Relaxed surfaces of TaPt5Si (P4/mmm)

Miller indices refer to the conventional cell with roughly a = 4.0 Å, c = 6.8 Å. A slab's termination, or an adsorbate's site, needn't be the most stable one. Unless it was free, the lattice is the bulk crystal's, which may come from another functional.

A (001) slab (20 Pt, 4 Si and 4 Ta atoms), relaxed in r2SCAN:
28
Lattice="5.6089 0 0 0 5.6089 0 0 0 28.7209" pbc="T T F"
Si 2.804 0 7.686
Pt 1.386 1.418 8.997
Pt 4.223 1.418 8.997
Pt 1.386 4.191 8.997
Pt 4.223 4.191 8.997
Ta 0 0 10.844
Ta 2.804 2.804 10.844
Pt 0 2.804 10.923
Pt 2.804 0 10.973
Pt 1.401 1.404 12.894
Pt 4.208 1.404 12.894
Pt 1.401 4.205 12.894
Pt 4.208 4.205 12.894
Si 2.804 0 14.362
Si 0 2.804 14.359
Pt 1.404 1.401 15.826
Pt 4.205 1.401 15.826
Pt 1.404 4.208 15.826
Pt 4.205 4.208 15.826
Pt 0 2.804 17.748
Pt 2.804 0 17.798
Ta 0 0 17.877
Ta 2.804 2.804 17.877
Pt 1.418 1.386 19.724
Pt 4.191 1.386 19.724
Pt 1.418 4.223 19.724
Pt 4.191 4.223 19.724
Si 0 2.804 21.035

A (001) slab (10 Pt, 2 Si and 2 Ta atoms), relaxed in r2SCAN with the first 7 atoms held:
14
Lattice="3.9661 0 0 0 3.9661 0 0 0 27.2562" pbc="T T F"
Ta 0 0 10.905
Pt 1.983 1.983 10.905
Pt 1.983 0 12.896
Pt 0 1.983 12.896
Si 1.983 1.983 14.36
Pt 1.983 0 15.825
Pt 0 1.983 15.825
Si 1.983 1.983 7.482
Pt 1.983 0 8.913
Pt 0 1.983 8.913
Pt 1.983 1.983 17.788
Ta 0 0 17.883
Pt 1.983 0 19.654
Pt 0 1.983 19.654

A (112) slab (25 Pt, 5 Si and 5 Ta atoms), relaxed in r2SCAN:
35
Lattice="5.6089 0 0 0 8.9002 0 0 0 23.9413" pbc="T T F"
Pt 1.396 3.114 7.473
Pt 4.213 3.114 7.473
Si 0 0.973 7.553
Pt 2.804 5.407 7.609
Ta 0 5.428 7.813
Pt 1.359 7.807 7.804
Pt 4.25 7.807 7.804
Pt 1.399 1.235 9.603
Pt 4.21 1.235 9.603
Ta 2.804 3.641 9.666
Si 2.804 8.093 9.707
Pt 0 3.612 9.871
Pt 1.413 6.021 10.016
Pt 4.196 6.021 10.016
Pt 1.407 8.337 11.753
Pt 4.202 8.337 11.753
Ta 0 1.831 11.971
Pt 2.804 1.831 11.971
Si 0 6.281 11.971
Pt 1.407 4.224 12.188
Pt 4.202 4.224 12.188
Pt 1.413 6.541 13.926
Pt 4.196 6.541 13.926
Pt 0 0.049 14.07
Si 2.804 4.469 14.234
Ta 2.804 0.021 14.275
Pt 1.399 2.427 14.338
Pt 4.21 2.427 14.338
Pt 1.359 4.754 16.137
Pt 4.25 4.754 16.137
Ta 0 7.134 16.128
Pt 2.804 7.154 16.333
Si 0 2.688 16.388
Pt 1.396 0.547 16.469
Pt 4.213 0.547 16.469

A (113) slab (60 Pt, 12 Si and 12 Ta atoms), relaxed in r2SCAN:
84
Lattice="5.6089 0 0 0 21.7752 0 0 0 25.5801" pbc="T T F"
Si 0 0.392 7.524
Pt 1.432 2.299 7.793
Pt 4.177 2.299 7.793
Pt 1.408 13.204 7.815
Pt 4.201 13.204 7.815
Pt 0 15.398 8.312
Pt 2.804 4.519 8.356
Ta 0 4.478 8.584
Ta 2.804 15.34 8.576
Pt 1.363 6.773 9.021
Pt 4.246 6.773 9.021
Pt 1.438 17.656 8.999
Pt 4.171 17.656 8.999
Si 0 8.816 9.148
Si 2.804 19.654 9.157
Pt 1.414 21.685 9.432
Pt 4.195 21.685 9.432
Pt 1.39 10.844 9.476
Pt 4.219 10.844 9.476
Ta 2.804 2.318 10.049
Ta 0 13.123 9.98
Pt 0 2.186 10.22
Pt 2.804 13.057 10.176
Pt 1.413 4.55 10.844
Pt 4.196 4.55 10.844
Pt 1.39 15.429 10.82
Pt 4.219 15.429 10.82
Si 0 17.499 10.926
Si 2.804 6.646 10.96
Pt 1.395 8.657 11.225
Pt 4.214 8.657 11.225
Pt 1.403 19.552 11.238
Pt 4.206 19.552 11.238
Ta 0 0.048 11.918
Pt 2.804 0.066 11.898
Pt 0 10.93 11.938
Ta 2.804 10.923 11.873
Pt 1.402 2.353 12.61
Pt 4.207 2.353 12.61
Pt 1.4 13.237 12.586
Pt 4.209 13.237 12.586
Si 0 4.43 12.813
Si 2.804 15.282 12.767
Pt 1.405 6.474 12.995
Pt 4.204 6.474 12.995
Pt 1.402 17.358 12.97
Pt 4.206 17.358 12.97
Pt 2.804 8.782 13.642
Ta 0 8.789 13.707
Pt 0 19.645 13.682
Ta 2.804 19.664 13.662
Pt 1.401 0.16 14.343
Pt 4.208 0.16 14.343
Pt 1.409 11.055 14.355
Pt 4.2 11.055 14.355
Si 0 13.065 14.62
Si 2.804 2.212 14.654
Pt 1.391 15.162 14.736
Pt 4.218 15.162 14.736
Pt 1.415 4.282 14.76
Pt 4.194 4.282 14.76
Pt 0 6.654 15.405
Pt 2.804 17.525 15.36
Ta 0 17.393 15.531
Ta 2.804 6.589 15.6
Pt 1.414 8.868 16.104
Pt 4.195 8.868 16.104
Pt 1.39 19.802 16.148
Pt 4.219 19.802 16.148
Si 0 0.058 16.423
Si 2.804 10.895 16.432
Pt 1.367 2.055 16.581
Pt 4.242 2.055 16.581
Pt 1.441 12.939 16.559
Pt 4.168 12.939 16.559
Ta 0 4.372 17.004
Ta 2.804 15.234 16.997
Pt 0 15.192 17.224
Pt 2.804 4.314 17.268
Pt 1.396 6.508 17.765
Pt 4.212 6.508 17.765
Pt 1.373 17.413 17.787
Pt 4.236 17.413 17.787
Si 2.804 19.32 18.057

A (111) slab (40 Pt, 8 Si and 8 Ta atoms), relaxed in r2SCAN:
56
Lattice="7.9677 0 0 -3.9485 10.5 0 0 0 25.2945" pbc="T T F"
Si 1.835 0.695 7.653
Pt -0.3 1.396 8.257
Pt -1.309 4.056 8.314
Pt -2.256 6.598 8.309
Pt -3.248 9.257 8.255
Pt 5.019 1.895 8.746
Pt 3.032 7.128 8.708
Ta 2.133 9.766 8.929
Ta 4.131 4.578 8.967
Pt 2.375 2.413 9.183
Pt 1.404 5.041 9.203
Pt 0.431 7.627 9.2
Pt -0.573 10.253 9.181
Si 0.113 3.085 9.963
Si -1.832 8.253 9.964
Pt 6.754 1.056 10.849
Pt 3.796 8.898 10.846
Pt 5.767 3.656 10.898
Pt 4.761 6.306 10.899
Ta 4.044 1.522 11.221
Ta 2.025 6.754 11.162
Pt 3.05 4.135 11.389
Pt 1.076 9.405 11.353
Pt 1.352 2.016 11.842
Pt -1.602 9.876 11.836
Pt 0.366 4.631 11.88
Pt -0.619 7.261 11.879
Si 0.042 0.006 12.619
Si -1.945 5.271 12.675
Pt 5.698 0.646 13.415
Pt 2.734 8.516 13.416
Pt 4.712 3.261 13.452
Pt 3.717 5.9 13.458
Pt 3.014 1.141 13.906
Pt 1.04 6.371 13.942
Ta 2.021 3.755 14.074
Ta 0.09 9.023 14.133
Pt 0.297 1.62 14.396
Pt -0.69 4.221 14.446
Pt -1.68 6.879 14.448
Pt -2.645 9.471 14.395
Si 5.951 2.192 15.331
Si 3.948 7.523 15.33
Pt 4.66 0.236 16.091
Pt 3.689 2.864 16.112
Pt 2.689 5.524 16.114
Pt 1.685 8.149 16.094
Ta 1.933 0.699 16.328
Ta -0.017 6.01 16.365
Pt 1.046 3.382 16.548
Pt -0.917 8.649 16.587
Pt 7.373 1.22 16.98
Pt 6.364 3.88 17.038
Pt 5.364 6.519 17.039
Pt 4.371 9.179 16.985
Si 4.23 4.581 17.642
